Relaxed structures from a DFT study of the coincidence interface of Si-terminated NiSi2(111) with Si-terminated 3C-SiC(111)

They can include metastable forms and reference structures, such as a clean host or a free molecule. Learned potentials proposed many of the starting structures, and made any amorphous part.

A slab (C52Ni36Si124, net moment 1 μB), relaxed in r2SCAN with the first 53 atoms held:
212
Lattice="11.424 0 0 -5.712 9.8935 0 0 0 33.9346" pbc="T T F"
Si -5.708 9.89 13.906
Si 0.776 2.957 14.144
Si -3.531 7.741 14.144
Si 2.766 9.078 14.144
Si 3.042 0.821 14.17
Si 6.178 1.5 14.166
Si 9.194 2.215 14.17
Si 3.931 3.791 14.166
Si 7.038 4.592 14.166
Si -1.379 5.365 14.198
Si 1.758 6.009 14.198
Si 4.911 6.846 14.17
Si -0.368 8.403 14.198
C 9.785 0.465 14.641
C 1.231 1.185 14.641
C 6.131 8.232 14.641
C -1.005 3.548 14.746
C 2.133 4.172 14.749
C -3.157 5.958 14.749
C 3.144 7.24 14.746
C -2.128 8.987 14.746
C 1.035 9.646 14.749
C 4.431 2.074 14.818
C 7.415 2.792 14.818
C 5.301 5.017 14.818
C 0.004 6.592 14.782
Si -5.708 9.89 16.307
Si 5.716 3.294 16.356
Si -1.512 3.404 16.576
Si 1.989 3.573 16.57
Si -3.604 6.382 16.57
Si 3.522 6.873 16.576
Si -1.999 9.499 16.576
Si 1.626 9.821 16.57
Si 0.004 6.592 16.684
Ni 3.898 2.085 16.989
Ni 7.672 2.324 16.989
Ni 5.577 5.473 16.989
Ni 0.246 2.234 17.45
Ni -3.891 8.561 17.45
Ni 3.656 8.981 17.45
Ni -1.802 5.4 17.61
Ni 1.938 5.625 17.61
Ni -0.126 8.751 17.61
Si 2.005 0.93 17.894
Si 9.618 1.262 17.894
Si 5.524 7.69 17.894
Si 5.745 1.109 17.968
Si 3.809 4.361 17.968
Si 7.593 4.412 17.968
Si 0.129 4.414 18.168
Si -1.945 7.572 18.168
Si 1.827 7.79 18.168
Si 0.884 3.05 6.647
Si -3.504 7.6 6.647
Si 2.631 9.125 6.647
Si -5.708 9.89 6.642
Si 3.085 0.758 6.65
Si 6.153 1.517 6.669
Si 9.227 2.284 6.65
Si 3.958 3.803 6.669
Si 7.035 4.562 6.669
Si -1.314 5.332 6.651
Si 1.754 6.081 6.651
Si 4.835 6.84 6.65
Si -0.429 8.363 6.651
C 9.665 0.5 7.218
C 1.321 1.271 7.218
C -0.877 3.556 7.224
C 2.199 4.313 7.246
C -3.068 5.83 7.246
C 0.004 6.592 7.245
C 3.073 7.347 7.224
C 6.16 8.111 7.218
C -2.186 8.873 7.224
C 0.879 9.633 7.246
C 4.396 2.027 7.251
C 7.473 2.784 7.251
C 5.279 5.071 7.251
Si 9.664 0.496 9.12
Si 1.318 1.274 9.12
Si -0.882 3.557 9.128
Si 0.004 6.592 9.149
Si 3.075 7.343 9.128
Si 6.165 8.113 9.12
Si -2.182 8.877 9.128
Si 4.394 2.028 9.155
Si 7.473 2.783 9.155
Si 2.194 4.314 9.15
Si 5.279 5.072 9.155
Si -3.064 5.834 9.15
Si 0.881 9.628 9.15
C -0.452 1.783 9.704
C 4.397 8.602 9.704
C -3.934 9.391 9.704
C 4.839 0.249 9.758
C 7.911 0.999 9.752
C 2.63 2.541 9.752
C 5.716 3.294 9.767
C 8.791 4.057 9.758
C 0.432 4.819 9.759
C 3.517 5.576 9.758
C 6.606 6.343 9.752
C -1.746 7.107 9.759
C 1.324 7.85 9.759
Si -0.465 1.776 11.588
Si 4.409 8.594 11.588
Si -3.933 9.406 11.588
Si 4.837 0.255 11.659
Si 7.914 0.986 11.65
Si 2.617 2.544 11.65
Si 5.716 3.294 11.665
Si 8.787 4.053 11.659
Si 0.42 4.815 11.663
Si 3.522 5.575 11.659
Si 6.615 6.352 11.65
Si -1.744 7.12 11.663
Si 1.334 7.842 11.663
C -5.708 9.89 12.074
C 0.83 3.031 12.242
C -3.494 7.656 12.242
C 2.674 9.089 12.242
C 3.082 0.79 12.254
C 6.154 1.511 12.271
C 9.201 2.265 12.254
C 3.953 3.806 12.271
C 7.04 4.565 12.271
C -1.336 5.341 12.287
C 1.757 6.057 12.287
C 4.864 6.827 12.254
C -0.41 8.378 12.287
Si 3.835 2.168 19.407
Si 7.631 2.228 19.407
Si 5.681 5.486 19.407
Si 0.053 2.202 19.668
Si -3.823 8.744 19.668
Si 3.781 8.83 19.668
Si -1.875 5.466 19.806
Si 1.918 5.529 19.806
Si -0.033 8.782 19.806
Ni 1.984 1.077 20.34
Ni 5.743 1.158 20.331
Ni 9.501 1.171 20.34
Ni 3.852 4.338 20.331
Ni 7.552 4.386 20.331
Ni 5.661 7.634 20.34
Ni 0.036 4.369 20.537
Ni -1.938 7.675 20.537
Ni 1.912 7.732 20.537
Si -5.708 9.89 21.065
Si 3.845 0.011 21.177
Si 7.626 0.056 21.174
Si 1.956 3.258 21.174
Si 5.716 3.294 21.194
Si 9.494 3.316 21.177
Si 0.004 6.592 21.245
Si 3.808 6.555 21.177
Si 7.564 6.568 21.174
Si 1.944 1.098 22.688
Si 5.727 1.134 22.688
Si 9.503 1.126 22.688
Si 3.839 4.365 22.688
Si 7.581 4.384 22.688
Si 5.7 7.659 22.688
Si 0.012 4.383 22.812
Si -1.914 7.689 22.812
Si 1.912 7.704 22.812
Ni -5.708 9.89 23.392
Ni 3.841 0.015 23.505
Ni 7.615 0.028 23.509
Ni 1.938 3.282 23.509
Ni 9.492 3.31 23.505
Ni 3.813 6.557 23.505
Ni 7.594 6.572 23.509
Ni 5.716 3.294 23.553
Ni 0.004 6.592 23.553
Si 0 2.189 24.232
Si -3.808 8.797 24.232
Si 3.818 8.79 24.232
Si 3.821 2.194 24.318
Si 7.616 2.204 24.318
Si -1.916 5.496 24.297
Si 1.913 5.478 24.297
Si 5.71 5.485 24.318
Si 0.014 8.802 24.297
Si -5.708 9.89 25.8
Si 3.825 0.008 25.873
Si 7.612 0.013 25.873
Si 1.926 3.293 25.873
Si 5.716 3.294 25.905
Si 9.507 3.3 25.873
Si 0.004 6.592 25.904
Si 3.815 6.574 25.873
Si 7.609 6.577 25.873
Ni 0.002 2.19 26.509
Ni -3.808 8.795 26.509
Ni 3.817 8.791 26.509
Ni 3.814 2.194 26.61
Ni 7.62 2.197 26.61
Ni -1.906 5.493 26.581
Ni 1.91 5.487 26.581
Ni 5.714 5.492 26.61
Ni 0.007 8.796 26.581
Si 1.894 1.089 27.239
Si 9.536 1.087 27.239
Si 5.716 7.706 27.239
Si 5.717 1.096 27.301
Si 0.001 4.378 27.254
Si 3.811 4.392 27.301
Si 7.619 4.394 27.301
Si -1.912 7.701 27.254
Si 1.922 7.697 27.254

A slab (C52Ni36Si124), relaxed in r2SCAN with the first 53 atoms held:
212
Lattice="11.424 0 0 -5.712 9.8935 0 0 0 34.5944" pbc="T T F"
Si -5.709 9.89 17.581
Si 3.041 0.821 17.846
Si 6.178 1.5 17.842
Si 9.194 2.215 17.846
Si 0.776 2.957 17.82
Si 3.93 3.791 17.842
Si 7.038 4.592 17.842
Si 4.911 6.847 17.846
Si -3.531 7.741 17.82
Si 2.765 9.079 17.82
Si -1.379 5.365 17.873
Si 1.757 6.009 17.873
Si -0.369 8.403 17.873
C 9.784 0.466 18.317
C 1.231 1.185 18.317
C 6.131 8.233 18.317
C -1.005 3.548 18.421
C 2.133 4.172 18.425
C -3.157 5.958 18.425
C 3.144 7.241 18.421
C -2.128 8.988 18.421
C 1.035 9.646 18.425
C 4.431 2.074 18.494
C 7.415 2.792 18.494
C 5.301 5.017 18.494
C 0.003 6.592 18.458
Si 5.715 3.294 20.032
Si -5.709 9.89 19.983
Si 1.988 3.573 20.246
Si -3.604 6.383 20.246
Si 1.625 9.821 20.246
Si -1.513 3.404 20.251
Si 3.522 6.873 20.251
Si -2 9.499 20.251
Si 0.003 6.592 20.36
Ni 3.898 2.085 20.665
Ni 7.671 2.325 20.665
Ni 5.577 5.473 20.665
Ni 0.246 2.235 21.125
Ni -3.892 8.561 21.125
Ni 3.656 8.981 21.125
Ni -1.802 5.4 21.285
Ni 1.938 5.625 21.285
Ni -0.126 8.751 21.285
Si 2.004 0.93 21.57
Si 5.745 1.11 21.644
Si 9.618 1.263 21.57
Si 3.808 4.361 21.644
Si 7.592 4.412 21.644
Si 5.523 7.69 21.57
Si 0.129 4.414 21.844
Si -1.946 7.572 21.844
Si 1.826 7.79 21.844
Si 5.715 3.294 6.261
Si -1.818 3.352 6.751
Si 3.72 6.636 6.751
Si -1.893 9.789 6.751
Si 7.575 0.058 6.896
Ni 3.871 2.121 6.875
Ni 7.653 2.284 6.875
Si 1.983 3.302 6.896
Ni 5.622 5.478 6.875
Si 7.589 6.523 6.896
Si 0.003 6.592 6.914
Ni -1.85 5.432 7.748
Ni 1.934 5.567 7.748
Ni -0.075 8.777 7.748
Si 5.771 1.288 7.93
Ni 0.249 2.252 7.936
Si 3.95 4.249 7.93
Si 7.425 4.346 7.93
Ni -3.879 8.55 7.936
Ni 3.64 8.975 7.936
Si 0.068 4.393 8.008
Si -1.934 7.636 8.008
Si 1.875 7.748 8.008
Si 2.234 1.033 8.141
Si 9.414 1.41 8.141
Si 5.498 7.44 8.141
Si -5.709 9.89 8.151
Si -1.364 5.33 10.2
Si 1.78 6.039 10.2
Si -0.406 8.408 10.2
Si 6.116 1.507 10.28
Si 0.793 2.995 10.274
Si 3.967 3.841 10.28
Si 7.063 4.535 10.28
Si -3.507 7.707 10.274
Si 2.723 9.075 10.274
Si 3.004 0.824 10.357
Si 9.21 2.181 10.357
Si 4.932 6.878 10.357
Si -5.709 9.89 10.47
C 0.003 6.592 10.805
C 4.375 2.057 10.918
C 7.457 2.753 10.918
C -0.943 3.544 10.896
C 2.169 4.274 10.865
C 5.313 5.074 10.918
C -3.087 5.876 10.865
C 3.116 7.297 10.896
C -2.163 8.936 10.896
C 0.928 9.627 10.865
C 9.668 0.451 11.033
C 1.277 1.293 11.033
C 6.201 8.139 11.033
Si 0.003 6.592 12.748
Si 4.389 2.042 12.819
Si 7.463 2.772 12.819
Si -0.908 3.558 12.794
Si 2.182 4.301 12.789
Si 5.294 5.069 12.819
Si -3.07 5.851 12.789
Si 3.087 7.32 12.794
Si -2.169 8.899 12.794
Si 0.898 9.624 12.789
Si 9.656 0.476 12.875
Si 1.304 1.291 12.875
Si 6.186 8.117 12.875
C 4.854 0.26 13.417
C 7.899 0.995 13.448
C -0.473 1.794 13.424
C 2.632 2.553 13.448
C 5.715 3.294 13.44
C 8.774 4.066 13.417
C 0.423 4.822 13.399
C 3.518 5.557 13.417
C 6.615 6.335 13.448
C -1.739 7.114 13.399
C 1.326 7.841 13.399
C 4.397 8.579 13.424
C -3.914 9.403 13.424
Si 4.844 0.259 15.324
Si 7.903 0.985 15.334
Si -0.474 1.785 15.286
Si 2.622 2.554 15.334
Si 5.715 3.294 15.338
Si 8.78 4.057 15.324
Si 0.418 4.819 15.317
Si 3.522 5.567 15.324
Si 6.621 6.344 15.334
Si -1.739 7.12 15.317
Si 1.331 7.838 15.317
Si 4.405 8.582 15.286
Si -3.921 9.41 15.286
C -5.709 9.89 15.758
C 3.089 0.796 15.937
C 9.192 2.269 15.937
C 0.83 3.039 15.922
C 4.865 6.818 15.937
C -3.488 7.653 15.922
C 2.667 9.085 15.922
C 6.15 1.514 15.952
C 3.956 3.808 15.952
C 7.04 4.561 15.952
C -1.338 5.342 15.953
C 1.757 6.056 15.953
C -0.409 8.379 15.953
Si 3.832 2.168 23.091
Si 7.632 2.227 23.091
Si 5.681 5.488 23.091
Si 0.051 2.206 23.342
Si -3.819 8.743 23.342
Si 3.777 8.827 23.342
Si -1.873 5.469 23.478
Si 1.914 5.529 23.478
Si -0.031 8.778 23.478
Ni 1.98 1.076 24.008
Ni 5.743 1.15 24.013
Ni 9.504 1.168 24.008
Ni 3.844 4.343 24.013
Ni 7.559 4.391 24.013
Ni 5.662 7.639 24.008
Ni 0.036 4.374 24.211
Ni -1.934 7.673 24.211
Ni 1.908 7.729 24.211
Si -5.709 9.89 24.719
Si 3.838 0.01 24.846
Si 7.631 0.058 24.842
Si 1.954 3.254 24.842
Si 9.498 3.31 24.846
Si 3.81 6.562 24.846
Si 7.561 6.572 24.842
Si 5.715 3.294 24.857
Si 0.003 6.592 24.929
Si 1.939 1.098 26.393
Si 5.724 1.126 26.408
Si 9.506 1.122 26.393
Si 3.833 4.371 26.408
Si 7.589 4.386 26.408
Si 5.701 7.663 26.393
Si 0.011 4.388 26.527
Si -1.909 7.688 26.527
Si 1.908 7.701 26.527
Ni -5.709 9.89 26.992
Ni 3.832 0.007 27.132
Ni 7.618 0.024 27.135
Ni 1.932 3.282 27.135
Ni 9.504 3.307 27.132
Ni 3.81 6.569 27.132
Ni 7.596 6.577 27.135
Ni 5.715 3.294 27.174
Ni 0.003 6.592 27.205
Si 0.002 2.17 27.801
Si -1.931 5.488 27.849
Si 1.927 5.469 27.849
Si -3.826 8.804 27.801
Si 0.014 8.82 27.849
Si 3.834 8.802 27.801
Si 3.823 2.192 27.852
Si 7.616 2.206 27.852
Si 5.707 5.484 27.852

A slab (C52Ni36Si124), relaxed in r2SCAN with the first 53 atoms held:
212
Lattice="11.424 0 0 -5.712 9.8935 0 0 0 33.9001" pbc="T T F"
Si -5.708 9.89 13.906
Si 0.776 2.957 14.144
Si -3.531 7.741 14.144
Si 2.766 9.079 14.144
Si 3.042 0.821 14.17
Si 6.178 1.5 14.166
Si 9.194 2.215 14.17
Si 3.931 3.791 14.166
Si 7.038 4.592 14.166
Si -1.379 5.365 14.198
Si 1.758 6.009 14.198
Si 4.911 6.846 14.17
Si -0.368 8.403 14.198
C 9.785 0.465 14.641
C 1.231 1.185 14.641
C 6.131 8.233 14.641
C -1.005 3.548 14.746
C 2.133 4.172 14.749
C -3.157 5.958 14.749
C 3.144 7.24 14.746
C -2.128 8.987 14.746
C 1.035 9.646 14.749
C 4.431 2.074 14.818
C 7.415 2.792 14.818
C 5.301 5.017 14.818
C 0.004 6.592 14.782
Si -5.708 9.89 16.307
Si 5.716 3.294 16.356
Si -1.512 3.404 16.576
Si 1.989 3.573 16.57
Si -3.604 6.383 16.57
Si 3.522 6.873 16.576
Si -1.999 9.499 16.576
Si 1.626 9.821 16.57
Si 0.004 6.592 16.684
Ni 3.898 2.085 16.989
Ni 7.672 2.325 16.989
Ni 5.577 5.473 16.989
Ni 0.246 2.235 17.45
Ni -3.891 8.561 17.45
Ni 3.656 8.981 17.45
Ni -1.801 5.4 17.61
Ni 1.938 5.625 17.61
Ni -0.126 8.751 17.61
Si 2.005 0.93 17.894
Si 9.618 1.262 17.894
Si 5.524 7.69 17.894
Si 5.745 1.11 17.968
Si 3.809 4.361 17.968
Si 7.593 4.412 17.968
Si 0.129 4.414 18.168
Si -1.945 7.572 18.168
Si 1.827 7.79 18.168
Si 1.731 6.106 6.331
Si 0.013 0.022 6.437
Si 3.076 0.743 6.428
Si 7.057 4.532 6.356
Si 9.218 2.289 6.453
Si -0.431 8.357 6.477
Si 4.835 6.846 6.92
Si 6.181 1.536 7.001
Si 0.894 3.043 6.976
Si 3.96 3.8 6.965
Si -1.288 5.353 6.985
Si -3.481 7.6 6.976
Si 2.654 9.148 6.97
C 9.674 0.509 7.174
C 1.32 1.282 7.181
C 4.41 2.019 7.205
C 7.484 2.789 7.225
C -0.87 3.567 7.186
C 2.204 4.317 7.199
C 5.273 5.072 7.201
C -3.058 5.817 7.206
C 0.01 6.602 7.214
C 3.075 7.364 7.179
C 6.175 8.105 7.173
C -2.191 8.872 7.187
C 0.879 9.637 7.203
Si 9.659 0.497 9.1
Si 1.317 1.279 9.098
Si 7.474 2.778 9.135
Si -0.881 3.552 9.145
Si -0.001 6.593 9.131
Si 3.076 7.345 9.129
Si 6.164 8.12 9.131
Si -2.188 8.87 9.106
Si 4.393 2.029 9.167
Si 2.195 4.318 9.158
Si 5.282 5.066 9.157
Si -3.062 5.832 9.164
Si 0.883 9.633 9.165
C 4.832 0.243 9.743
C -0.459 1.779 9.692
C 8.79 4.054 9.746
C 6.607 6.337 9.746
C 1.321 7.849 9.742
C 4.403 8.605 9.702
C -3.937 9.402 9.69
C 7.914 1.002 9.757
C 2.634 2.536 9.752
C 5.721 3.299 9.767
C 0.439 4.822 9.76
C 3.512 5.582 9.752
C -1.744 7.11 9.764
Si -0.469 1.773 11.587
Si 4.412 8.596 11.589
Si -3.934 9.412 11.586
Si 4.834 0.252 11.661
Si 7.916 0.988 11.651
Si 2.619 2.542 11.652
Si 5.718 3.297 11.667
Si 8.786 4.05 11.663
Si 0.424 4.816 11.666
Si 3.52 5.577 11.663
Si 6.616 6.349 11.655
Si -1.742 7.122 11.662
Si 1.333 7.839 11.664
C -5.708 9.891 12.071
C 3.083 0.788 12.249
C 0.83 3.03 12.236
C 4.864 6.827 12.248
C -3.495 7.659 12.235
C 2.674 9.087 12.236
C 6.152 1.51 12.265
C 9.202 2.267 12.251
C 3.952 3.807 12.267
C 7.042 4.565 12.269
C -1.337 5.34 12.282
C 1.757 6.059 12.285
C -0.409 8.379 12.283
Si 3.835 2.168 19.408
Si 7.632 2.227 19.408
Si 5.682 5.486 19.408
Si 0.054 2.201 19.667
Si -3.822 8.744 19.668
Si 3.782 8.829 19.668
Si -1.873 5.465 19.806
Si 1.918 5.528 19.806
Si -0.032 8.78 19.806
Ni 1.985 1.077 20.34
Ni 5.744 1.157 20.33
Ni 9.502 1.17 20.34
Ni 3.852 4.338 20.33
Ni 7.553 4.385 20.329
Ni 5.662 7.633 20.341
Ni 0.037 4.369 20.537
Ni -1.937 7.674 20.537
Ni 1.912 7.731 20.537
Si -5.708 9.889 21.064
Si 3.846 0.01 21.177
Si 7.627 0.055 21.174
Si 1.957 3.258 21.174
Si 5.716 3.293 21.193
Si 9.495 3.315 21.177
Si 0.004 6.591 21.245
Si 3.808 6.555 21.177
Si 7.565 6.567 21.174
Si 1.945 1.097 22.688
Si 5.728 1.132 22.688
Si 9.505 1.124 22.687
Si 3.84 4.363 22.688
Si 7.582 4.383 22.688
Si 5.701 7.657 22.688
Si 0.014 4.382 22.812
Si -1.912 7.687 22.812
Si 1.914 7.702 22.812
Ni -5.707 9.888 23.391
Ni 3.842 0.014 23.504
Ni 7.616 0.027 23.508
Ni 1.939 3.281 23.508
Ni 9.494 3.308 23.504
Ni 3.815 6.555 23.504
Ni 7.596 6.57 23.508
Ni 5.717 3.292 23.552
Ni 0.005 6.59 23.554
Si 0.001 2.188 24.231
Si -3.807 8.795 24.231
Si 3.82 8.789 24.231
Si 3.822 2.192 24.317
Si 7.617 2.202 24.317
Si -1.915 5.494 24.296
Si 1.914 5.476 24.297
Si 5.711 5.483 24.317
Si 0.015 8.801 24.296
Si -5.707 9.888 25.799
Si 3.827 0.006 25.872
Si 7.614 0.011 25.873
Si 1.928 3.291 25.873
Si 5.717 3.292 25.904
Si 9.508 3.298 25.872
Si 0.005 6.59 25.904
Si 3.817 6.572 25.872
Si 7.611 6.575 25.873
Ni 0.003 2.188 26.508
Ni -3.806 8.793 26.508
Ni 3.819 8.789 26.508
Ni 3.815 2.192 26.609
Ni 7.621 2.195 26.609
Ni -1.905 5.491 26.58
Ni 1.912 5.485 26.581
Ni 5.715 5.489 26.609
Ni 0.009 8.794 26.58
Si 1.896 1.087 27.238
Si 9.538 1.085 27.238
Si 5.718 7.704 27.238
Si 5.719 1.094 27.3
Si 0.003 4.376 27.253
Si 3.813 4.39 27.3
Si 7.62 4.392 27.3
Si -1.911 7.699 27.253
Si 1.924 7.695 27.253

A periodic cell (C52Ni36Si124), relaxed in r2SCAN with the first 53 atoms held:
212
Lattice="11.424 0 0 -5.712 9.8935 0 0 0 22.908" pbc="T T T"
Si 5.716 3.294 0.812
Si -5.708 9.89 0.763
Si -1.512 3.404 1.032
Si 1.989 3.573 1.026
Si -3.604 6.383 1.026
Si 3.522 6.873 1.032
Si -1.999 9.499 1.032
Si 1.626 9.821 1.026
Si 0.004 6.592 1.14
Ni 3.898 2.085 1.445
Ni 7.672 2.325 1.445
Ni 5.577 5.473 1.445
Ni 0.246 2.235 1.906
Ni -3.891 8.561 1.906
Ni 3.656 8.981 1.906
Ni -1.801 5.4 2.066
Ni 1.938 5.625 2.066
Ni -0.126 8.751 2.066
Si 2.005 0.93 2.35
Si 5.745 1.11 2.424
Si 9.618 1.262 2.35
Si 3.809 4.361 2.424
Si 7.593 4.412 2.424
Si 5.524 7.69 2.35
Si 0.129 4.414 2.624
Si -1.945 7.572 2.624
Si 1.827 7.79 2.624
Si -5.708 9.89 21.27
Si 3.042 0.821 21.534
Si 6.178 1.5 21.53
Si 9.194 2.215 21.534
Si 0.776 2.957 21.508
Si 3.931 3.791 21.53
Si 7.038 4.592 21.53
Si 4.911 6.846 21.534
Si -3.531 7.741 21.508
Si 2.766 9.079 21.508
Si -1.379 5.365 21.562
Si 1.758 6.009 21.562
Si -0.368 8.403 21.562
C 9.785 0.465 22.005
C 1.231 1.185 22.005
C 6.131 8.233 22.005
C -1.005 3.548 22.109
C 2.133 4.172 22.113
C -3.157 5.958 22.113
C 0.004 6.592 22.146
C 3.144 7.24 22.109
C -2.128 8.987 22.109
C 1.035 9.646 22.113
C 4.431 2.074 22.182
C 7.415 2.792 22.182
C 5.301 5.017 22.182
Si 3.83 2.173 3.865
Si 7.629 2.222 3.865
Si 5.688 5.487 3.865
Si 0.048 2.2 4.131
Si -3.822 8.75 4.131
Si 3.785 8.826 4.131
Si -1.864 5.469 4.257
Si 1.91 5.536 4.257
Si -0.035 8.771 4.257
Ni 1.996 1.096 4.819
Ni 5.734 1.139 4.775
Ni 9.479 1.172 4.819
Ni 3.84 4.356 4.775
Ni 7.573 4.388 4.775
Ni 5.672 7.615 4.819
Ni 0.04 4.383 5
Ni -1.928 7.665 5
Ni 1.898 7.728 5
Si 5.716 3.294 5.543
Si -5.708 9.89 5.505
Si 7.61 0.04 5.65
Si -1.904 3.32 5.644
Si 1.95 3.281 5.65
Si 3.791 6.576 5.644
Si 7.587 6.562 5.65
Si -1.876 9.88 5.644
Si 0.004 6.592 5.76
Si 5.696 1.1 7.122
Si 3.825 4.408 7.122
Si 7.626 4.375 7.122
Si 1.929 1.105 7.181
Si 9.505 1.109 7.181
Si 5.713 7.668 7.181
Si 0.033 4.383 7.294
Si -1.924 7.672 7.294
Si 1.902 7.722 7.294
Ni 5.716 3.294 7.833
Ni -5.708 9.89 7.77
Ni 7.548 0.003 7.992
Ni -1.872 3.321 7.974
Ni 1.949 3.353 7.992
Ni 7.65 6.526 7.992
Ni 3.774 6.603 7.974
Ni -1.891 9.852 7.974
Ni 0.004 6.592 8.093
Si 3.841 2.182 8.601
Si 7.616 2.227 8.601
Si 5.689 5.474 8.601
Si 0.051 2.118 8.764
Si -3.895 8.788 8.764
Si 3.855 8.87 8.764
Si -1.876 5.474 8.875
Si 1.912 5.523 8.875
Si -0.025 8.779 8.875
Si 5.716 3.294 10.188
Si 7.523 0.038 10.346
Si -1.791 3.282 10.314
Si 1.992 3.357 10.346
Si 7.632 6.487 10.346
Si 3.768 6.693 10.314
Si -1.965 9.802 10.314
Si 0.004 6.592 10.447
Ni 3.877 2.153 10.807
Ni 7.623 2.273 10.807
Ni 5.647 5.457 10.807
Ni 0.168 2.193 11.073
Ni -3.888 8.649 11.073
Ni 3.731 8.934 11.073
Ni -1.795 5.378 11.283
Ni 1.955 5.642 11.283
Ni -0.149 8.757 11.283
Si 5.763 1.193 11.711
Si 3.872 4.304 11.711
Si 7.512 4.386 11.711
Si 2.175 1.031 11.759
Si 9.446 1.359 11.759
Si 5.526 7.492 11.759
Si -5.708 9.89 11.755
Si 0.189 4.31 11.891
Si -2.065 7.573 11.891
Si 1.888 7.893 11.891
Si -1.346 5.305 13.864
Si 1.793 6.067 13.864
Si -0.436 8.404 13.864
Si 2.991 0.827 14.021
Si 6.114 1.49 14.019
Si 9.215 2.168 14.021
Si 0.791 3.123 14.011
Si 3.954 3.852 14.019
Si 7.08 4.541 14.019
Si 4.942 6.887 14.021
Si -3.394 7.645 14.011
Si 2.614 9.009 14.011
Si -5.708 9.89 14.085
C 0.004 6.592 14.478
C 9.639 0.408 14.647
C 1.255 1.34 14.647
C 4.361 2.06 14.601
C 7.462 2.738 14.601
C -0.968 3.529 14.606
C 2.183 4.323 14.604
C 5.324 5.085 14.601
C -3.05 5.839 14.604
C 3.142 7.282 14.606
C 6.254 8.135 14.647
C -2.163 8.965 14.606
C 0.879 9.613 14.604
Si 0.004 6.592 16.432
Si 9.649 0.459 16.523
Si 1.294 1.306 16.523
Si 4.38 2.042 16.514
Si 7.469 2.763 16.514
Si -0.921 3.549 16.493
Si 2.184 4.321 16.505
Si 5.299 5.078 16.514
Si -3.054 5.839 16.505
Si 3.101 7.313 16.493
Si 6.204 8.118 16.523
Si -2.17 8.914 16.493
Si 0.88 9.616 16.505
C 4.847 0.266 17.124
C 7.902 0.985 17.127
C -0.481 1.78 17.088
C 2.623 2.556 17.127
C 5.716 3.294 17.12
C 8.772 4.056 17.124
C 0.415 4.822 17.091
C 3.527 5.56 17.124
C 6.623 6.342 17.127
C -1.735 7.121 17.091
C 1.331 7.833 17.091
C 4.413 8.579 17.088
C -3.921 9.417 17.088
Si 4.841 0.261 19.024
Si 7.909 0.981 19.021
Si -0.477 1.777 18.964
Si 2.616 2.552 19.021
Si 5.716 3.294 19.026
Si 8.78 4.053 19.024
Si 0.413 4.82 19.009
Si 3.526 5.568 19.024
Si 6.623 6.35 19.021
Si -1.736 7.124 19.009
Si 1.334 7.833 19.009
Si 4.414 8.584 18.964
Si -3.926 9.416 18.964
C -5.708 9.89 19.442
C 3.086 0.797 19.622
C 6.153 1.514 19.638
C 9.193 2.265 19.622
C 0.825 3.036 19.602
C 3.956 3.805 19.638
C 7.038 4.563 19.638
C -1.34 5.343 19.643
C 1.757 6.053 19.643
C 4.868 6.82 19.622
C -3.487 7.659 19.602
C -0.406 8.38 19.643
C 2.673 9.081 19.602
